Relaxed point defects in CuScW2O8 (C2/c)

Each is one defect in a periodic cell, named by the atoms that it adds and removes. Nearby atoms may have rearranged, and its site needn't be the most stable one. Unless it was free, the lattice is the bulk crystal's, which may come from another functional.

One O vacancy (Cu10O79Sc10W20), relaxed in r2SCAN:
119
Lattice="-9.6116 0 4.9474 0 -11.5792 0 -5.0255 17.3687 14.8463" pbc="T T T"
W -2.353 -1.041 1.292
O -1.29 -7.838 2.038
O -1.19 -2.213 1.996
O -1.432 -5.124 2.164
O -1.414 0.553 2.214
O -3.493 -6.346 2.779
O -3.471 -0.666 2.814
O -3.627 -9.501 2.981
O -3.701 -3.575 3.002
Cu -4.826 -7.634 3.739
W -2.544 -4.755 3.713
Sc -4.857 -1.893 3.725
W -2.358 1.032 3.736
W -7.142 -4.761 3.754
O -5.997 -3.571 4.467
O -6.145 -9.48 4.582
O -6.281 -0.613 4.621
O -6.19 -6.35 4.691
O -3.517 -5.202 5.258
O -8.254 -5.122 5.301
O -3.5 0.654 5.288
O -8.397 -7.833 5.448
O -3.676 -2.081 5.44
Cu -9.192 0.754 5.353
O -8.5 -2.194 5.471
O -3.738 3.589 5.467
W -7.173 -6.806 6.233
Sc -9.652 -3.905 6.207
Cu -4.875 -3.92 6.215
W -7.343 -1.025 6.183
W -2.439 -1.021 6.218
Sc -4.863 1.89 6.24
W -2.57 4.762 6.176
O -6.072 -2.058 6.962
O -6.016 3.603 6.955
O -6.28 0.653 7.11
O -6.242 -5.183 7.164
O -8.35 -0.554 7.702
O -3.551 5.213 7.721
O -8.296 -6.412 7.773
O -3.546 -0.649 7.769
O -8.465 -3.676 7.922
O -3.694 2.08 7.935
O -8.485 2.251 8.004
O -3.768 7.993 7.955
Sc -9.677 3.886 8.639
Cu -9.683 -1.853 8.683
Sc -4.923 -1.889 8.693
W -7.383 1.046 8.663
Cu -4.923 3.944 8.681
W -7.236 6.833 8.7
O -10.917 -3.693 9.434
O -6.13 2.077 9.446
O -10.831 2.207 9.411
O -6.072 7.998 9.421
O -6.311 -0.665 9.596
O -11.061 -0.576 9.624
O -11.077 5.142 9.579
O -6.291 5.218 9.633
O -8.363 0.576 10.201
O -3.594 6.358 10.2
O -8.347 6.454 10.248
O -3.586 0.63 10.253
O -8.585 -2.199 10.426
O -3.827 3.562 10.4
O -8.521 3.727 10.403
O -3.747 9.468 10.416
W -7.421 -1.03 11.142
Sc -9.743 7.689 11.138
Cu -9.731 1.856 11.151
Sc -4.971 1.872 11.157
W -7.268 4.765 11.168
Cu -4.961 7.646 11.158
O -10.892 -2.197 11.877
O -6.118 3.585 11.882
O -10.957 3.694 11.905
O -6.197 9.493 11.937
O -11.099 0.574 12.107
O -11.105 6.436 12.059
O -6.345 6.376 12.106
O -6.359 12.225 12.065
O -8.372 5.144 12.741
O -8.415 11.005 12.679
O -8.627 2.206 12.884
O -8.558 7.903 12.87
Sc -9.778 3.896 13.616
W -12.227 6.81 13.607
W -7.349 6.826 13.636
Cu -9.791 9.732 13.623
W -7.479 12.608 13.61
Cu -4.988 15.498 13.614
W -12.072 1.011 13.657
Sc -5.024 9.664 13.68
O -10.918 2.192 14.362
O -10.99 7.869 14.389
O -6.143 7.943 14.355
O -6.237 13.664 14.386
O -11.16 5.127 14.529
O -6.413 10.928 14.544
O -6.326 5.24 14.627
O -11.149 10.983 14.591
O -8.467 12.173 15.147
O -8.441 6.425 15.183
O -8.586 15.274 15.32
O -8.68 9.374 15.371
W -12.285 4.733 16.07
Sc -9.809 7.683 16.099
W -12.132 10.536 16.142
W -7.529 10.556 16.09
Cu -9.831 13.436 16.106
O -10.974 9.359 16.863
O -11.045 15.254 16.854
O -11.175 6.393 17.011
O -11.191 12.15 17.059
O -13.266 5.201 17.585
O -13.245 10.913 17.683
O -13.405 13.663 17.818
O -13.485 7.972 17.86
W -12.278 6.827 18.531
